Relaxed point defects in ScAl2Ge2 (P-3m1)

Each is one defect in a periodic cell, named by the atoms that it adds and removes. Nearby atoms may have rearranged, and its site needn't be the most stable one. Unless it was free, the lattice is the bulk crystal's, which may come from another functional.

One Sc vacancy (Al20Ge20Sc9), relaxed in PBEsol:
49
Lattice="6.2613 -3.615 6.2563 8.3484 0 -6.2563 4.1742 7.2299 6.2563" pbc="T T T"
Al 10.413 -1.193 -4.147
Al 6.243 1.211 -2.263
Al 10.458 1.222 -2.264
Ge 10.413 -1.195 -1.558
Ge 8.34 2.397 -1.552
Sc 4.233 -0.026 0.005
Sc 8.346 -0.025 -0.021
Sc 12.478 0.021 -0.013
Sc 6.261 3.615 0
Sc 10.413 3.561 -0.017
Ge 12.525 -2.418 1.401
Ge 2.088 1.203 1.404
Ge 12.521 4.828 1.393
Ge 6.265 1.214 1.482
Ge 10.426 1.189 1.513
Ge 14.584 1.203 1.488
Ge 8.35 4.821 1.464
Ge 8.341 -2.403 1.554
Al 14.607 -1.239 2.104
Al 10.46 6.034 2.1
Al 10.461 -1.231 2.219
Al 4.152 2.399 2.202
Al 8.343 2.418 2.181
Al 12.514 2.445 2.195
Al 6.265 -1.181 2.273
Al 8.323 4.846 4.037
Al 12.519 4.796 3.984
Al 6.27 1.17 4.061
Al 10.441 1.197 4.076
Al 14.632 1.216 4.054
Al 8.324 -2.419 4.156
Al 4.177 4.854 4.152
Ge 8.358 2.426 4.743
Ge 10.443 6.018 4.702
Ge 10.434 -1.206 4.792
Ge 4.2 2.412 4.768
Ge 12.519 2.401 4.775
Ge 6.263 -1.213 4.864
Ge 16.696 2.412 4.853
Ge 6.259 6.033 4.855
Sc 8.371 0.054 6.274
Sc 6.306 3.594 6.269
Sc 10.438 3.64 6.277
Sc 14.551 3.641 6.252
Ge 10.444 1.218 7.809
Ge 8.371 4.81 7.814
Al 8.326 2.393 8.521
Al 12.541 2.404 8.519
Al 8.371 4.808 10.404

One Al vacancy (Al19Ge20Sc10), relaxed in PBEsol:
49
Lattice="6.2613 -3.615 6.2563 8.3484 0 -6.2563 4.1742 7.2299 6.2563" pbc="T T T"
Al 10.446 -1.098 -4.124
Al 6.379 1.265 -2.231
Al 10.321 1.264 -2.235
Ge 10.432 -1.176 -1.529
Ge 8.35 2.415 -1.272
Sc 4.166 0.018 0.021
Sc 8.363 0.011 0.037
Sc 12.498 0.009 -0.029
Sc 6.261 3.62 0.034
Sc 10.436 3.611 0.038
Ge 8.365 -2.416 1.503
Ge 12.743 -2.284 1.515
Ge 14.601 0.952 1.507
Ge 6.246 1.212 1.54
Ge 1.856 1.329 1.512
Ge 8.362 4.839 1.545
Ge 12.523 4.837 1.519
Ge 10.477 1.195 1.563
Al 4.069 2.342 2.146
Al 10.531 -1.274 2.154
Al 6.255 -1.218 2.169
Al 8.361 2.406 2.166
Al 12.637 2.388 2.158
Al 10.433 6.139 2.162
Al 14.604 1.076 4.016
Al 8.368 -2.409 4.062
Al 6.238 1.209 4.077
Al 10.465 1.202 4.099
Al 4.157 4.816 4.071
Al 8.368 4.845 4.09
Al 12.527 4.818 4.069
Ge 6.258 -1.218 4.723
Ge 10.478 -1.23 4.741
Ge 4.125 2.4 4.736
Ge 8.346 2.417 4.738
Ge 16.653 2.388 4.729
Ge 12.573 2.402 4.756
Ge 6.257 6.021 4.768
Ge 10.457 6.066 4.759
Sc 8.357 0 6.225
Sc 6.246 3.582 6.27
Sc 10.443 3.61 6.254
Sc 14.64 3.625 6.273
Ge 8.33 4.807 7.746
Ge 10.403 1.196 7.774
Al 8.232 2.366 8.394
Al 12.505 2.399 8.452
Al 8.333 4.812 10.301
Sc 10.422 3.602 12.482

One Ge vacancy (Al20Ge19Sc10), relaxed in PBEsol:
49
Lattice="6.2613 -3.615 6.2563 8.3484 0 -6.2563 4.1742 7.2299 6.2563" pbc="T T T"
Al 10.438 -1.152 -4.061
Al 6.926 1.583 -2
Al 9.776 1.577 -1.997
Ge 10.418 -1.064 -1.55
Sc 8.358 -0.055 0.036
Sc 4.164 -0.002 -0.005
Sc 12.543 -0.017 -0.036
Sc 10.495 3.647 0.033
Ge 2.064 1.204 1.42
Ge 14.605 1.183 1.438
Ge 8.37 -2.428 1.524
Ge 12.549 -2.398 1.469
Ge 6.266 1.221 1.5
Ge 10.446 1.214 1.493
Ge 8.366 4.825 1.48
Ge 12.537 4.832 1.529
Al 14.624 -1.203 2.089
Al 6.25 -1.213 2.157
Al 10.486 -1.209 2.194
Al 4.125 2.386 2.179
Al 8.36 2.417 2.192
Al 12.563 2.391 2.208
Al 10.441 6.071 2.207
Al 8.398 -2.385 4.107
Al 6.222 1.237 4.091
Al 10.481 1.198 4.1
Al 4.13 4.802 4.089
Al 8.408 4.847 4.077
Al 12.516 4.804 4.131
Al 16.63 4.781 4.097
Al 14.612 0.452 4.257
Ge 10.582 -1.267 4.705
Ge 6.242 -1.218 4.686
Ge 4.031 2.341 4.695
Ge 12.658 2.341 4.729
Ge 16.56 2.326 4.711
Ge 8.359 2.416 4.742
Ge 6.258 6.009 4.73
Ge 10.453 6.174 4.726
Sc 8.363 -0.024 6.19
Sc 6.217 3.592 6.224
Sc 10.459 3.634 6.221
Sc 14.621 3.677 6.237
Sc 12.477 0.026 6.289
Ge 8.322 4.804 7.746
Ge 10.397 1.21 7.752
Al 8.292 2.39 8.45
Al 12.52 2.384 8.437
Sc 10.394 3.6 12.453
